Relaxed structures: P4/mmm FePt(100) on P21/c LaTaO4(001)

4 cells of FePt(100) on 1 of LaTaO4(001), with [010] along [010]; the film is strained by +2.7% and +2.0% in the plane and −2.5% along its normal. The learned potential PET-MAD placed the film on the substrate, for up to three pairs of terminations. DFT then relaxed up to 6 Å on each side of the interface, with the rest of the substrate held and the rest of the film rigid, and the same atoms of each slab alone.

The slab of P21/c LaTaO4(001) alone (10 La, 40 O and 10 Ta atoms), relaxed in r2SCAN+rVV10:
60
Lattice="5.5612 0 0 0 7.6174 0 0 0 32" pbc="T T F"
O 4.674 6.213 6.884
La 1.226 5.047 7.262
O 2.657 2.759 7.444
O 0.158 3.07 7.743
O 2.252 7.516 7.821
Ta 1.396 1.602 8.177
Ta 4.119 6.748 8.56
O 5.136 0.768 8.685
O 2.813 5.225 8.95
O 5.516 5.518 9.204
La 4.088 3.267 9.435
O 1.989 1.871 9.915
O 3.739 7.113 10.7
La 1.544 5.932 11.001
O 0.052 3.439 11.289
O 2.677 3.899 11.553
O 0.508 0.638 11.883
Ta 1.48 2.319 11.868
O 3.252 1.579 12.491
Ta 4.26 7.521 12.562
O 5.469 5.933 12.805
O 2.836 6.33 13.044
La 4.29 3.959 13.356
O 0.921 2.684 13.694
O 4.64 0.298 14.487
La 1.271 6.64 14.825
O 2.725 4.269 15.137
O 0.092 4.666 15.376
Ta 1.301 3.078 15.62
O 2.31 1.403 15.69
O 5.09 2.352 16.314
Ta 4.082 0.676 16.384
O 2.873 6.706 16.628
O 5.506 7.103 16.867
La 4.052 4.732 17.178
O 1.86 3.456 17.516
O 3.702 1.071 18.31
La 1.509 7.413 18.647
O 0.056 5.042 18.959
O 2.689 5.439 19.198
Ta 1.479 3.851 19.442
O 0.471 2.175 19.512
Ta 4.26 1.431 20.136
O 3.296 3.123 20.115
O 5.451 7.472 20.454
O 2.824 0.322 20.72
La 4.318 5.438 21.003
O 0.951 4.246 21.313
O 4.764 1.888 22.096
La 1.297 0.494 22.569
O 2.714 5.865 22.779
O 0.031 6.144 23.052
O 2.359 2.984 23.305
Ta 1.341 4.624 23.437
Ta 4.172 2.16 23.831
O 5.043 3.859 24.18
O 2.923 0.695 24.277
O 5.427 0.989 24.559
La 3.994 6.345 24.73
O 1.923 5.151 25.113

The strained slab of P4/mmm FePt(100) alone (20 Fe and 20 Pt atoms), relaxed in r2SCAN+rVV10:
40
Lattice="5.5612 0 0 0 7.6174 0 0 0 25.6" pbc="T T F"
Fe 0.035 0.974 7.033
Fe 2.817 0.974 7.033
Fe 0.035 4.783 7.033
Fe 2.817 4.783 7.033
Pt 1.426 2.879 8.014
Pt 4.207 2.879 8.011
Pt 1.426 6.687 8.014
Pt 4.207 6.687 8.011
Fe 0.039 0.974 9.453
Fe 2.814 0.974 9.453
Fe 0.039 4.783 9.453
Fe 2.814 4.783 9.453
Pt 1.426 2.879 10.771
Pt 4.207 2.879 10.771
Pt 1.426 6.688 10.771
Pt 4.207 6.687 10.771
Fe 0.036 0.974 12.136
Fe 2.817 0.974 12.136
Fe 0.036 4.783 12.136
Fe 2.817 4.783 12.136
Pt 1.426 2.879 13.464
Pt 4.207 2.879 13.464
Pt 1.426 6.688 13.464
Pt 4.207 6.688 13.464
Fe 0.036 0.974 14.793
Fe 2.817 0.974 14.793
Fe 0.036 4.783 14.793
Fe 2.817 4.783 14.793
Pt 1.426 2.879 16.122
Pt 4.207 2.879 16.122
Pt 1.426 6.688 16.122
Pt 4.207 6.688 16.122
Fe 0.036 0.974 17.451
Fe 2.817 0.974 17.451
Fe 0.036 4.783 17.451
Fe 2.817 4.783 17.451
Pt 1.426 2.879 18.779
Pt 4.207 2.879 18.779
Pt 1.426 6.688 18.779
Pt 4.207 6.688 18.779

The interface (20 Fe, 10 La, 40 O, 20 Pt and 10 Ta atoms), relaxed in r2SCAN+rVV10:
100
Lattice="5.5612 0 0 0 7.6174 0 0 0 46.08" pbc="T T F"
O 4.674 6.213 7.069
La 1.226 5.047 7.447
O 2.657 2.759 7.63
O 0.158 3.07 7.929
O 2.252 7.516 8.007
Ta 1.396 1.602 8.363
Ta 4.119 6.748 8.745
O 5.136 0.768 8.87
O 2.813 5.225 9.135
O 5.516 5.518 9.39
La 4.088 3.267 9.62
O 1.989 1.871 10.101
O 3.739 7.113 10.885
La 1.544 5.932 11.187
O 0.052 3.439 11.474
O 2.677 3.899 11.739
O 0.508 0.638 12.068
Ta 1.48 2.319 12.054
O 3.252 1.579 12.677
Ta 4.26 7.521 12.747
O 5.469 5.933 12.991
O 2.836 6.33 13.23
La 4.29 3.959 13.542
O 0.921 2.684 13.879
O 4.64 0.298 14.673
La 1.271 6.64 15.01
O 2.725 4.269 15.322
O 0.092 4.666 15.562
Ta 1.301 3.078 15.805
O 2.31 1.403 15.875
O 5.09 2.352 16.499
Ta 4.082 0.676 16.569
O 2.873 6.706 16.813
O 5.506 7.103 17.052
La 4.052 4.732 17.364
O 1.86 3.456 17.702
O 3.702 1.071 18.495
La 1.509 7.413 18.833
O 0.056 5.042 19.145
O 2.689 5.439 19.384
Ta 1.479 3.851 19.627
O 0.471 2.175 19.698
O 3.288 3.131 20.327
Ta 4.254 1.437 20.353
O 5.454 7.489 20.642
O 2.811 0.321 20.889
La 4.303 5.486 21.184
O 0.908 4.205 21.493
O 4.684 1.802 22.374
La 1.311 0.503 22.787
O 2.683 5.898 22.891
O 0.054 6.147 23.194
O 2.386 2.952 23.42
Ta 1.344 4.611 23.465
Ta 4.123 2.173 24.135
O 5.106 3.843 24.307
O 2.845 0.737 24.647
O 5.442 0.947 24.777
La 4.059 6.297 24.985
O 1.976 5.05 25.172
Pt 2.522 0.716 27.018
Pt 5.327 0.888 27.024
Pt 5.172 4.331 27.107
Pt 2.337 4.52 27.137
Fe 3.925 6.425 28.345
Fe 0.98 6.454 28.294
Fe 1.148 2.583 28.442
Fe 3.768 2.6 28.38
Pt 2.459 0.641 29.681
Pt 5.239 0.715 29.68
Pt 2.473 4.519 29.736
Pt 5.251 4.524 29.726
Fe 1.08 2.599 31.099
Fe 3.847 2.601 31.089
Fe 1.071 6.42 31.093
Fe 3.856 6.419 31.092
Pt 2.464 0.704 32.384
Pt 5.245 0.704 32.384
Pt 2.464 4.513 32.384
Pt 5.245 4.513 32.384
Fe 1.074 2.609 33.713
Fe 3.854 2.609 33.713
Fe 1.074 6.417 33.713
Fe 3.854 6.417 33.713
Pt 2.464 0.704 35.042
Pt 5.245 0.704 35.042
Pt 2.464 4.513 35.042
Pt 5.245 4.513 35.042
Fe 1.074 2.609 36.371
Fe 3.854 2.609 36.371
Fe 1.074 6.417 36.371
Fe 3.854 6.417 36.371
Pt 2.464 0.704 37.699
Pt 5.245 0.704 37.699
Pt 2.464 4.513 37.699
Pt 5.245 4.513 37.699
Fe 1.074 2.609 39.028
Fe 3.854 2.609 39.028
Fe 1.074 6.417 39.028
Fe 3.854 6.417 39.028

The strained slab of P4/mmm FePt(100) alone (20 Fe and 20 Pt atoms), relaxed in r2SCAN+rVV10:
40
Lattice="5.5612 0 0 0 7.6174 0 0 0 25.6" pbc="T T F"
Pt 2.483 0.72 6.84
Pt 5.264 0.72 6.84
Pt 2.483 4.528 6.84
Pt 5.264 4.528 6.84
Fe 1.093 2.624 8.074
Fe 3.873 2.624 8.074
Fe 1.093 6.433 8.074
Fe 3.873 6.433 8.074
Pt 2.482 0.719 9.474
Pt 5.263 0.719 9.474
Pt 2.482 4.528 9.474
Pt 5.263 4.528 9.474
Fe 1.091 2.624 10.84
Fe 3.872 2.624 10.84
Fe 1.091 6.433 10.84
Fe 3.872 6.433 10.84
Pt 2.481 0.72 12.136
Pt 5.261 0.72 12.136
Pt 2.481 4.528 12.136
Pt 5.261 4.528 12.136
Fe 1.091 2.624 13.464
Fe 3.871 2.624 13.464
Fe 1.091 6.433 13.464
Fe 3.871 6.433 13.464
Pt 2.481 0.72 14.793
Pt 5.261 0.72 14.793
Pt 2.481 4.528 14.793
Pt 5.261 4.528 14.793
Fe 1.091 2.624 16.122
Fe 3.871 2.624 16.122
Fe 1.091 6.433 16.122
Fe 3.871 6.433 16.122
Pt 2.481 0.72 17.451
Pt 5.261 0.72 17.451
Pt 2.481 4.528 17.451
Pt 5.261 4.528 17.451
Fe 1.091 2.624 18.779
Fe 3.871 2.624 18.779
Fe 1.091 6.433 18.779
Fe 3.871 6.433 18.779
